Relaxed structures from a DFT study of an O vacancy in amorphous In-Zn oxide (In:Zn = 5:1)

They can include metastable forms and reference structures, such as a clean host or a free molecule. Learned potentials proposed many of the starting structures, and made any amorphous part.

A periodic cell (In60O101Zn12, charge +2), relaxed in r2SCAN:
173
Lattice="13.2563 0 0 0 13.2563 0 0 0 13.2563" pbc="T T T"
O 10.263 1.842 0.06
O 2.523 1.928 0.111
In 1.667 8.225 0.122
In 12.111 5.969 0.203
O 10.808 12.215 0.568
In 1.125 3.478 0.698
O 7.556 7.448 0.85
O 3.21 9.572 0.948
O 0.32 9.66 1.004
In 12.013 0.65 1.072
In 4.062 5.269 1.111
O 0.776 12.966 1.206
In 4.39 1.366 1.263
Zn 9.416 8.591 1.266
O 8.518 4.432 1.423
O 2.708 6.945 1.421
In 1.85 11.157 1.352
O 10.872 7.058 1.482
In 6.441 11.198 1.531
O 13.187 2.252 1.924
O 10.947 9.842 1.938
In 9.525 2.589 1.953
O 5.024 3.341 2.04
O 2.478 4.208 2.04
O 13.166 5.1 1.96
O 5.439 12.976 2.396
In 3.768 8.459 2.568
O 8.113 11.826 2.569
O 10.526 0.797 2.679
O 4.986 6.545 2.704
O 5.791 9.399 2.731
In 10.217 11.695 2.658
Zn 1.482 6.03 2.766
O 3.111 1.256 2.933
O 7.719 2.096 2.91
In 9.747 5.909 2.95
In 6.89 7.418 2.859
In 6.805 3.976 3.022
In 12.228 8.488 2.978
In 1.015 0.752 3.086
O 8.857 8.086 3.08
O 10.53 3.962 3.2
O 2.481 11.156 3.316
In 12.543 3.698 3.419
O 0.832 7.766 3.418
O 12.706 12.487 3.431
In 7.261 0.196 3.539
In 3.493 3.351 3.668
O 7.767 5.664 3.718
In 3.801 12.76 4.107
O 11.109 7.138 4.302
O 2.602 5.344 4.358
O 12.945 1.861 4.516
O 5.266 4.232 4.602
O 3.475 8.359 4.612
In 0.727 11.233 4.601
In 11.378 0.392 4.663
O 12.44 9.774 4.741
O 10.185 11.96 4.722
In 4.357 6.399 4.808
In 5.918 9.666 4.853
O 1.816 13.075 4.933
In 9.451 8.497 5.004
O 5.267 11.563 5.005
Zn 1.581 8.186 5.168
O 7.934 9.919 5.187
O 2.238 2.756 5.283
O 6.049 7.656 5.346
O 12.769 4.581 5.351
O 7.769 0.103 5.529
O 4.702 0.911 5.555
O 10.557 1.688 6.138
O 8.04 3.622 6.056
In 1.561 4.704 6.061
In 0.837 1.18 6.183
In 11.809 6.379 6.152
O 1.352 9.959 6.263
In 8.934 11.399 6.301
O 9.5 6.929 6.414
Zn 11.714 3.298 6.505
In 6.124 4.389 6.474
O 1.026 6.707 6.452
O 12.699 12.813 6.611
In 8.498 1.736 6.719
O 10.135 9.607 6.74
In 5.884 12.792 6.663
In 3.561 2.127 6.804
In 12.282 9.699 6.837
O 4.397 5.849 6.893
In 8.98 5.067 7.275
O 11.026 4.801 7.512
In 5.695 7.434 7.519
O 12.955 2.3 7.585
O 7.073 5.849 7.634
O 12.117 7.78 7.676
In 2.821 10.245 7.712
O 7.287 11.547 7.654
O 2.247 0.886 7.842
O 5.009 3.216 7.774
O 2.314 3.811 7.799
O 4.439 11.714 7.878
In 11.318 0.68 7.985
O 6.944 0.946 7.967
In 9.105 8.169 8.074
O 10 12.144 8.131
O 4.348 8.881 8.279
Zn 0.398 12.274 8.265
O 7.099 8.664 8.389
In 0.744 7.097 8.487
O 9.509 1.495 8.66
O 12.536 10.647 8.722
In 3.81 4.87 8.819
O 7.68 3.662 8.994
O 1.63 8.871 9.02
In 6.078 10.414 9.019
In 1.067 2.052 9.208
O 9.3 6.217 9.196
O 1.881 11.505 9.172
In 8.281 12.92 9.227
In 6.061 2.254 9.319
O 12.845 0.429 9.441
O 13.084 5.721 9.699
O 5.267 6.178 9.73
In 3.609 12.633 9.652
O 2.516 6.343 9.754
O 9.563 9.164 9.774
In 10.726 10.812 9.759
In 11.111 5.38 9.857
In 7.311 5.635 9.9
In 3.439 8.271 10.129
O 5.268 0.516 10.199
In 9.001 2.764 10.355
O 4.437 10.698 10.407
O 7.425 11.383 10.382
O 1.725 3.414 10.542
O 10.907 3.422 10.519
O 4.885 3.557 10.519
In 0.615 10.151 10.474
O 2.417 0.805 10.697
O 8.054 1.026 11.035
O 10.362 12.506 10.956
Zn 12.214 13.069 11.146
In 1.234 5.318 11.236
O 11.842 9.584 11.326
O 7.766 7.084 11.469
In 9.777 8.052 11.464
In 3.374 2.581 11.559
O 7.818 4.147 11.59
Zn 4.569 5.943 11.588
O 2.197 9.304 11.636
Zn 6.313 0.236 11.805
O 10.669 6.229 11.859
O 4.592 7.946 11.896
O 0.194 11.714 11.906
Zn 11.768 2.761 12.065
Zn 7.807 10.679 12.097
Zn 6.114 3.467 12.278
O 12.83 1.181 12.4
O 3.072 4.841 12.43
In 4.074 10.298 12.399
In 1.558 0.117 12.498
O 0.464 6.855 12.484
In 9.298 0.048 12.598
O 12.986 4.199 12.578
Zn 6.421 8.104 12.607
O 5.334 1.77 12.727
O 9.267 9.572 12.821
O 5.76 5.249 13.07
In 7.963 5.633 13.092
O 6.119 10.056 13.066
O 7.426 12.471 13.09
In 11.891 10.467 13.214
O 3.189 12.118 13.168

A periodic cell (In60O101Zn12, charge +2), relaxed in HSE06:
173
Lattice="13.2563 0 0 0 13.2563 0 0 0 13.2563" pbc="T T T"
O 10.259 1.821 0.075
O 2.521 1.95 0.113
In 1.676 8.243 0.12
In 12.119 5.986 0.21
O 10.849 12.207 0.583
In 1.111 3.49 0.714
O 7.53 7.401 0.828
O 3.226 9.576 0.957
O 0.376 9.705 0.983
In 12.029 0.662 1.076
In 4.04 5.269 1.105
O 0.789 12.981 1.216
In 4.396 1.391 1.281
Zn 9.463 8.589 1.263
O 8.465 4.384 1.414
O 2.709 6.955 1.415
In 1.885 11.181 1.361
O 10.853 7.023 1.484
In 6.458 11.209 1.529
O 13.199 2.254 1.939
In 9.52 2.578 1.948
O 10.988 9.844 1.945
O 2.489 4.206 2.031
O 13.176 5.096 1.971
O 5.029 3.346 2.062
O 5.47 12.977 2.403
In 3.805 8.441 2.539
O 8.132 11.836 2.55
O 10.542 0.797 2.673
O 4.997 6.547 2.695
O 5.811 9.396 2.724
In 10.231 11.693 2.654
Zn 1.478 6.053 2.77
In 6.896 7.415 2.819
O 3.125 1.263 2.936
O 7.738 2.099 2.939
In 9.741 5.908 2.935
In 6.812 3.97 3.024
In 1.024 0.756 3.092
O 10.535 3.974 3.148
O 8.842 8.103 3.065
In 12.207 8.514 3.052
O 2.474 11.221 3.321
In 12.536 3.704 3.416
O 0.786 7.762 3.444
In 7.288 0.197 3.528
O 12.729 12.504 3.459
In 3.499 3.374 3.668
O 7.775 5.673 3.683
In 3.802 12.778 4.125
O 2.622 5.353 4.349
O 11.063 7.153 4.316
O 12.932 1.881 4.516
O 5.283 4.243 4.604
O 3.478 8.345 4.56
In 0.753 11.267 4.631
In 11.38 0.395 4.655
O 10.174 11.974 4.71
In 4.368 6.411 4.805
In 5.913 9.673 4.833
O 12.473 9.81 4.772
O 1.816 13.117 4.942
In 9.381 8.473 5.01
O 5.215 11.538 5.036
Zn 1.598 8.202 5.173
O 7.919 9.931 5.175
O 2.246 2.781 5.273
O 12.772 4.605 5.34
O 6.024 7.686 5.381
O 7.751 0.102 5.517
O 4.684 0.893 5.589
In 1.568 4.723 6.044
O 10.545 1.672 6.13
O 8.029 3.614 6.093
In 11.778 6.37 6.139
In 0.811 1.205 6.176
O 1.41 9.987 6.259
In 8.935 11.392 6.293
O 9.46 6.936 6.429
Zn 11.705 3.298 6.495
In 6.113 4.379 6.482
O 1.1 6.711 6.473
O 12.698 12.833 6.61
In 8.491 1.721 6.712
O 10.108 9.592 6.721
In 5.877 12.776 6.663
In 3.536 2.128 6.795
In 12.245 9.71 6.837
O 4.413 5.857 6.885
In 8.965 5.074 7.276
O 11.001 4.811 7.471
In 5.699 7.435 7.529
O 12.934 2.307 7.582
O 7.058 5.831 7.644
O 12.146 7.778 7.607
O 7.284 11.539 7.633
In 2.838 10.249 7.731
O 2.207 0.918 7.822
O 4.987 3.205 7.759
O 2.311 3.834 7.782
O 4.453 11.708 7.914
In 11.307 0.662 7.973
O 6.946 0.93 7.957
In 9.089 8.167 8.081
O 9.994 12.126 8.141
O 4.35 8.874 8.313
Zn 0.406 12.281 8.265
O 7.099 8.659 8.408
In 0.74 7.113 8.474
O 9.507 1.483 8.644
O 12.535 10.653 8.698
In 3.798 4.886 8.783
O 7.634 3.621 9.014
O 1.628 8.874 9.033
In 6.087 10.418 9.019
In 1.045 2.05 9.191
O 9.281 6.178 9.201
O 1.903 11.514 9.174
In 8.272 12.907 9.21
In 6.021 2.226 9.294
O 12.837 0.438 9.423
O 13.056 5.774 9.704
O 5.258 6.125 9.727
In 3.641 12.614 9.704
O 2.509 6.337 9.761
O 9.704 9.074 9.763
In 10.745 10.797 9.784
In 11.098 5.387 9.884
In 7.291 5.585 9.896
In 3.419 8.261 10.135
O 5.326 0.474 10.193
In 8.982 2.743 10.337
O 7.515 11.308 10.333
O 4.479 10.718 10.438
O 1.636 3.404 10.546
O 10.863 3.439 10.541
O 4.841 3.503 10.511
In 0.642 10.182 10.474
O 2.446 0.81 10.703
O 8.102 0.99 11.031
O 10.413 12.481 10.98
Zn 12.253 13.082 11.145
In 1.203 5.327 11.226
O 11.926 9.678 11.329
O 7.72 7.027 11.463
In 9.669 7.985 11.467
In 3.302 2.624 11.553
O 7.788 4.122 11.588
Zn 4.533 5.931 11.572
O 2.213 9.31 11.636
Zn 6.345 0.274 11.834
O 10.696 6.254 11.853
O 4.581 7.93 11.88
O 0.265 11.762 11.9
Zn 11.763 2.775 12.07
Zn 7.793 10.677 12.096
Zn 6.07 3.443 12.245
O 12.832 1.197 12.414
O 3.033 4.832 12.416
In 4.073 10.3 12.406
In 1.582 0.136 12.514
O 0.483 6.851 12.515
In 9.337 0.029 12.588
O 12.975 4.213 12.602
Zn 6.397 8.094 12.611
O 5.346 1.746 12.762
O 9.227 9.508 12.803
O 5.706 5.22 13.059
In 7.882 5.58 13.104
O 6.109 10.061 13.082
O 7.471 12.456 13.077
In 11.98 10.516 13.212
O 3.193 12.113 13.169

A periodic cell (In60O101Zn12), relaxed in r2SCAN:
173
Lattice="13.2563 0 0 0 13.2563 0 0 0 13.2563" pbc="T T T"
O 2.458 1.773 0.144
O 10.238 1.781 0.07
In 1.557 8.245 0.26
In 0.991 3.394 0.581
O 10.763 12.056 0.622
O 7.643 7.334 0.688
O 11.381 8.201 0.774
In 11.968 0.561 1.015
O 7.814 3.852 1.039
In 4.102 5.222 1.004
O 10.194 5.541 1.008
O 3.179 9.53 0.952
O 0.249 9.865 1.011
In 4.273 1.374 1.239
Zn 9.454 8.585 1.213
O 0.746 12.94 1.2
O 2.832 6.829 1.286
In 1.881 11.175 1.371
In 6.347 11.229 1.518
O 13.102 2.165 1.856
In 9.347 2.51 1.927
O 0.291 4.811 2.03
O 4.682 3.416 2.076
O 5.256 12.966 2.339
In 3.868 8.357 2.482
Zn 1.548 6.068 2.648
O 10.514 0.752 2.667
O 5.042 6.45 2.662
In 6.946 7.274 2.671
In 12.352 8.731 2.679
O 5.843 9.313 2.69
In 9.986 11.841 2.715
O 7.894 11.861 2.721
O 0.952 7.875 2.751
O 10.595 9.867 2.85
In 6.688 3.863 2.948
O 8.893 7.876 2.948
O 3.022 1.34 2.964
In 9.808 5.848 3.038
In 0.991 0.756 3.073
O 7.604 1.988 3.05
O 10.401 3.805 3.243
In 12.449 3.625 3.338
O 2.476 11.226 3.357
O 7.789 5.5 3.507
O 12.814 12.508 3.558
In 6.959 0.178 3.743
O 11.338 7.128 3.929
In 3.623 3.115 3.989
O 2.642 5.083 4.037
In 3.822 12.712 4.051
O 3.283 8.135 4.447
O 12.999 1.9 4.485
O 5.327 4.178 4.627
In 9.786 8.797 4.599
In 11.409 0.42 4.702
In 4.367 6.298 4.74
Zn 1.372 8.2 4.686
O 13.073 9.498 4.76
In 6.115 9.644 4.78
In 0.837 11.409 4.768
O 10.199 12.033 4.784
O 5.375 11.543 4.97
O 1.983 0.006 5.078
O 4.941 0.946 5.234
O 12.737 4.537 5.249
O 8.087 9.872 5.205
O 5.908 7.681 5.342
O 7.805 0.021 5.647
O 2.397 2.813 5.711
In 1.542 4.817 5.865
In 11.851 6.449 5.894
O 7.962 3.554 6.032
O 0.822 6.841 5.982
O 9.618 7.02 6.008
O 10.539 1.745 6.137
In 0.761 1.377 6.244
In 8.993 11.398 6.339
Zn 11.681 3.349 6.498
O 10.373 9.654 6.54
In 6.012 4.187 6.606
O 12.654 12.976 6.563
O 1.234 10.7 6.695
In 5.978 12.694 6.707
In 3.637 1.345 6.828
In 8.473 1.724 6.756
O 4.339 5.73 6.807
In 8.97 5.199 6.888
In 12.487 9.643 6.87
O 10.995 4.911 7.35
O 7.069 5.796 7.397
In 5.644 7.358 7.471
O 12.119 7.712 7.589
O 12.85 2.404 7.72
O 4.646 2.994 7.721
O 7.254 11.414 7.725
O 4.117 12.384 7.687
In 9.224 8.181 7.765
In 2.917 10.357 7.818
O 1.974 0.913 7.945
O 1.776 5.052 7.891
In 11.298 0.713 7.977
O 6.855 0.932 8.037
Zn 0.539 12.235 8.148
O 9.949 12.188 8.12
In 0.743 6.892 8.23
O 7.193 8.498 8.272
O 4.439 9 8.276
O 9.459 1.498 8.666
O 12.579 10.674 8.72
In 3.627 4.819 8.798
O 9.282 6.236 8.898
O 1.663 8.668 8.89
O 7.432 3.639 8.97
In 6.339 10.16 9.184
In 8.24 12.948 9.287
O 12.79 0.3 9.417
In 0.868 1.944 9.423
In 5.857 2.308 9.361
O 5.322 6.237 9.433
O 1.951 11.449 9.359
O 9.564 9.206 9.496
In 11.081 5.403 9.641
In 7.367 5.718 9.746
In 10.727 10.847 9.655
O 13.026 5.954 9.808
In 3.649 12.649 9.813
In 3.382 8.211 10.094
In 8.898 2.822 10.271
O 4.605 10.784 10.347
O 5.217 0.619 10.388
O 1.737 3.479 10.406
O 10.836 3.463 10.43
O 4.617 3.708 10.398
O 2.855 6.18 10.388
In 0.594 10.069 10.428
O 7.609 11.293 10.417
O 2.367 0.838 10.743
O 10.323 12.477 10.943
O 8.057 1.05 11.075
Zn 12.169 13.009 11.144
O 11.767 9.513 11.151
In 1.117 5.299 11.296
Zn 4.668 5.937 11.304
O 7.835 7.157 11.308
In 9.764 8.211 11.269
O 7.895 4.287 11.499
In 3.334 2.645 11.635
O 10.521 6.31 11.603
O 2.156 9.227 11.628
O 4.716 8.076 11.729
O 0.111 11.636 11.874
Zn 6.316 0.435 11.96
Zn 11.608 2.796 12.059
Zn 7.772 10.712 12.204
O 12.781 1.195 12.331
In 4.09 10.19 12.33
In 1.494 0.016 12.47
Zn 6.481 7.983 12.514
In 9.286 0.007 12.583
O 12.801 4.247 12.552
O 0.457 6.837 12.588
O 5.341 1.987 12.807
Zn 6.516 3.555 12.793
O 5.579 5.317 12.848
O 9.321 9.656 12.798
O 2.616 4.409 12.899
In 8.546 5.653 12.955
O 6.121 10.023 13.092
In 11.762 10.286 13.079
O 3.157 12.018 13.07
O 7.384 12.524 13.15
In 11.884 6.185 13.25

A periodic cell (In60O101Zn12), relaxed in HSE06:
173
Lattice="13.2563 0 0 0 13.2563 0 0 0 13.2563" pbc="T T T"
O 2.485 1.715 0.106
O 10.192 1.736 0.087
In 1.513 8.232 0.314
In 1.067 3.258 0.576
O 10.754 12.017 0.63
O 7.529 7.344 0.742
O 11.331 8.283 0.737
In 4.104 5.266 0.922
O 10.085 5.74 0.938
In 11.931 0.533 0.997
O 3.12 9.52 0.978
O 7.777 3.818 1.07
O 0.237 9.854 1.062
In 4.274 1.371 1.243
Zn 9.372 8.542 1.166
O 0.717 12.931 1.189
O 2.843 6.838 1.298
In 1.852 11.182 1.397
In 6.359 11.275 1.485
O 13.034 2.109 1.831
In 9.353 2.477 1.944
O 4.626 3.472 1.985
O 5.272 13.008 2.34
O 1.223 4.131 2.504
In 3.926 8.393 2.457
Zn 1.603 6 2.633
O 10.51 0.719 2.682
O 5.025 6.498 2.708
In 6.936 7.261 2.741
O 0.777 7.677 2.7
In 12.284 8.721 2.677
O 5.862 9.355 2.677
In 9.993 11.821 2.733
O 7.912 11.874 2.678
O 10.572 9.858 2.908
O 3.013 1.382 2.963
In 6.626 3.824 2.955
O 10.556 3.845 3.048
In 9.794 5.83 3.005
O 8.875 7.859 2.954
In 0.987 0.724 3.058
O 7.614 1.988 3.068
O 2.497 11.273 3.345
In 12.574 3.542 3.359
O 7.781 5.45 3.49
O 12.833 12.474 3.578
In 6.999 0.156 3.74
In 3.306 3.404 3.694
O 11.286 7.095 3.949
In 3.831 12.765 4.06
O 2.676 5.371 4.236
O 3.227 8.283 4.384
O 13.025 1.843 4.516
O 5.219 4.084 4.559
Zn 1.323 8.142 4.619
In 9.766 8.769 4.612
In 11.435 0.404 4.7
O 13.063 9.469 4.712
In 6.165 9.73 4.737
In 0.866 11.359 4.75
In 4.337 6.501 4.794
O 10.205 12.056 4.795
O 5.458 11.627 4.888
O 1.972 13.227 5.04
O 12.725 4.549 5.231
O 8.119 9.902 5.191
O 4.93 0.863 5.378
O 5.9 7.802 5.361
O 2.301 2.924 5.542
O 7.821 0.08 5.633
In 1.492 4.883 5.91
In 11.82 6.446 5.914
O 0.771 6.876 6.023
O 10.58 1.738 6.147
O 8.024 3.601 6.051
O 9.614 7.031 6.065
In 0.851 1.287 6.25
In 9.022 11.418 6.34
In 6.076 4.348 6.422
Zn 11.748 3.328 6.522
O 10.375 9.64 6.54
In 3.711 1.856 6.648
O 12.699 12.953 6.589
In 8.491 1.75 6.744
O 1.228 10.59 6.66
In 5.955 12.734 6.705
O 4.409 5.86 6.802
In 12.479 9.563 6.844
In 9.008 5.211 6.968
O 11.029 4.884 7.384
O 7.108 5.858 7.371
In 5.701 7.416 7.525
O 12.113 7.667 7.627
O 12.97 2.363 7.683
O 4.801 3.239 7.675
O 7.336 11.518 7.675
In 9.143 8.231 7.769
In 2.869 10.228 7.84
O 2.286 1.065 7.882
O 1.863 5.089 7.909
O 4.446 11.761 7.888
In 11.32 0.704 7.965
O 6.852 0.983 8.007
Zn 0.447 12.109 8.127
O 9.997 12.19 8.133
O 7.14 8.699 8.214
In 0.732 6.874 8.283
O 4.352 8.864 8.384
O 9.487 1.5 8.65
O 12.551 10.583 8.704
In 3.748 4.945 8.762
O 9.276 6.256 8.915
O 7.516 3.643 9.014
O 1.613 8.643 8.962
In 6.114 10.363 9.032
In 8.245 12.953 9.233
In 5.884 2.355 9.312
O 1.908 11.444 9.291
O 12.823 0.282 9.381
In 0.967 1.873 9.372
O 5.414 6.207 9.47
O 9.54 9.22 9.502
In 11.106 5.415 9.627
In 10.73 10.831 9.659
In 3.643 12.605 9.742
In 7.417 5.654 9.809
O 13.074 5.875 9.841
In 3.327 8.214 10.191
O 5.174 0.65 10.289
In 8.949 2.796 10.301
O 4.55 3.658 10.329
O 2.877 6.158 10.406
In 0.571 10.066 10.438
O 4.484 10.748 10.44
O 7.407 11.397 10.355
O 10.853 3.498 10.491
O 1.548 3.343 10.613
O 2.37 0.759 10.72
O 8.07 1.035 11.041
O 10.327 12.445 10.958
Zn 12.167 13.032 11.118
O 11.761 9.55 11.166
Zn 4.706 5.971 11.314
In 9.665 8.211 11.254
In 1.147 5.263 11.359
O 7.797 7.1 11.37
O 7.912 4.236 11.547
O 10.587 6.403 11.468
In 3.325 2.593 11.589
O 2.088 9.217 11.679
Zn 6.298 0.395 11.848
O 4.655 8.027 11.815
O 0.107 11.643 11.862
Zn 11.658 2.843 12.116
Zn 7.671 10.723 12.098
O 12.758 1.186 12.338
In 4.025 10.195 12.386
Zn 6.449 8.045 12.539
In 1.485 13.237 12.459
In 9.265 13.241 12.567
O 0.455 6.792 12.653
O 9.158 9.614 12.747
O 5.325 1.919 12.785
Zn 6.51 3.46 12.794
O 12.776 4.278 12.823
O 5.624 5.267 12.831
O 2.629 4.384 12.877
In 8.332 5.626 13.053
In 11.787 6.291 13.139
O 6.055 10.058 13.096
In 11.788 10.304 13.08
O 3.115 12.005 13.123
O 7.366 12.518 13.103

A periodic cell (In60O101Zn12), relaxed in r2SCAN:
173
Lattice="13.2563 0 0 0 13.2563 0 0 0 13.2563" pbc="T T T"
O 3.267 12.316 0.027
O 10.216 1.755 0.112
O 2.428 1.912 0.125
In 11.888 6.095 0.219
In 1.486 8.284 0.318
O 10.739 12.04 0.676
In 1.076 3.58 0.761
O 7.532 7.273 0.828
O 11.265 8.169 0.881
In 11.959 0.603 1.021
In 4.196 1.005 1.045
O 3.113 9.672 0.991
O 0.134 9.937 1
O 7.787 3.76 1.081
In 3.97 5.17 1.132
O 10.052 5.596 1.108
O 2.853 6.941 1.246
Zn 9.305 8.36 1.222
O 0.707 13.034 1.202
In 1.758 11.252 1.347
In 6.463 11.165 1.567
O 13.107 2.263 1.893
O 4.893 3.218 1.912
In 9.333 2.471 1.969
O 13.035 5.128 1.952
O 5.338 12.86 2.342
O 2.361 4.28 2.379
In 3.851 8.418 2.449
O 0.913 7.908 2.618
O 10.562 0.759 2.723
Zn 1.399 6.025 2.669
In 12.293 8.7 2.728
O 5.861 9.294 2.717
O 4.874 6.455 2.84
In 6.824 7.199 2.845
O 7.983 11.809 2.791
In 10.075 11.847 2.808
O 3.064 1.151 2.853
In 6.649 3.756 2.987
O 10.594 9.866 2.995
In 0.979 0.807 3.079
In 9.705 5.802 3.143
O 8.784 7.843 3.057
O 7.675 1.948 3.184
In 12.378 3.691 3.342
O 10.324 3.769 3.323
O 2.461 11.223 3.298
In 3.566 3.093 3.587
O 7.687 5.422 3.589
O 12.811 12.531 3.601
In 6.977 0.123 3.756
O 11.226 7.127 4.033
In 3.837 12.661 4.008
O 13.03 1.968 4.532
Zn 1.442 8.15 4.537
O 3.342 8.513 4.471
O 5.134 4.124 4.574
O 1.974 6.104 4.686
In 9.75 8.763 4.654
O 13.163 9.405 4.726
In 0.868 11.342 4.684
In 11.446 0.496 4.751
In 6.084 9.626 4.818
In 4.102 6.516 4.873
O 5.432 11.551 4.93
O 10.292 12.059 4.9
O 1.981 13.219 5.005
O 4.991 0.861 5.228
O 12.618 4.635 5.277
O 2.455 2.904 5.403
O 5.883 7.68 5.396
O 8.066 9.787 5.393
O 7.852 0.01 5.653
In 1.344 4.589 6.035
In 11.602 6.361 5.987
O 7.936 3.62 6.067
In 0.932 1.291 6.215
O 9.537 6.914 6.192
O 10.597 1.785 6.27
In 6.002 4.424 6.448
In 9.006 11.392 6.365
In 3.831 1.836 6.605
Zn 11.783 3.314 6.648
O 10.437 9.51 6.596
In 8.429 1.754 6.724
O 1.189 10.744 6.664
In 5.939 12.708 6.685
O 12.674 13.111 6.654
O 4.388 5.842 6.84
In 12.546 9.602 6.842
O 12.921 7.549 7.029
In 8.934 5.08 7.209
O 0.286 2.901 7.408
O 10.995 4.834 7.543
O 7.061 5.87 7.536
In 5.619 7.409 7.588
O 4.737 3.271 7.744
O 7.301 11.521 7.735
O 1.923 5.386 7.787
In 8.995 8.204 7.794
In 2.845 10.324 7.816
O 2.409 1.009 7.852
O 6.757 1.026 7.921
O 4.442 11.793 7.895
In 11.168 0.583 8.032
Zn 0.436 12.208 8.132
O 9.947 12.093 8.182
O 7.07 8.674 8.354
O 4.335 8.945 8.37
In 0.905 6.947 8.609
O 9.363 1.433 8.673
O 12.54 10.66 8.702
In 3.628 4.899 8.922
O 7.561 3.641 8.995
O 1.617 8.844 9.025
O 9.227 6.237 9.086
In 6.065 10.384 9.089
O 12.833 0.594 9.313
In 1.127 2.054 9.255
In 5.883 2.349 9.329
O 1.903 11.59 9.267
In 8.148 12.926 9.261
O 9.734 9.03 9.514
O 5.277 6.258 9.581
In 10.719 10.781 9.741
In 3.622 12.725 9.708
In 11.019 5.358 9.829
In 7.275 5.62 9.896
O 12.961 5.926 9.885
O 5.348 0.503 10.215
O 1.945 3.68 10.179
In 3.388 8.397 10.25
O 2.693 6.386 10.315
In 8.887 2.759 10.375
O 4.734 3.711 10.441
O 7.519 11.259 10.388
O 10.826 3.381 10.478
In 0.614 10.214 10.507
O 4.427 10.78 10.482
O 2.43 0.973 10.708
O 10.413 12.494 10.947
Zn 12.245 13.104 11.047
O 8.074 0.966 11.089
O 11.862 9.653 11.223
In 9.617 8.043 11.286
In 1.103 5.34 11.38
O 7.724 7.064 11.45
Zn 4.603 6.059 11.469
O 7.807 4.195 11.586
In 3.351 2.774 11.653
O 10.51 6.241 11.749
O 2.133 9.367 11.75
O 0.304 11.867 11.767
Zn 6.324 0.347 11.893
O 4.641 8.059 11.901
Zn 11.665 2.804 12.101
Zn 7.737 10.666 12.16
O 12.749 1.212 12.352
In 1.502 0.2 12.469
In 4.07 10.326 12.479
O 12.873 4.228 12.578
O 0.363 6.89 12.628
In 9.318 13.209 12.597
O 5.289 1.835 12.715
Zn 6.411 7.983 12.656
O 2.6 4.533 12.761
O 9.266 9.553 12.789
Zn 6.368 3.465 12.922
O 5.483 5.254 12.968
In 8.399 5.545 13.091
O 6.115 10.01 13.131
O 7.412 12.46 13.145
In 11.544 10.162 13.185
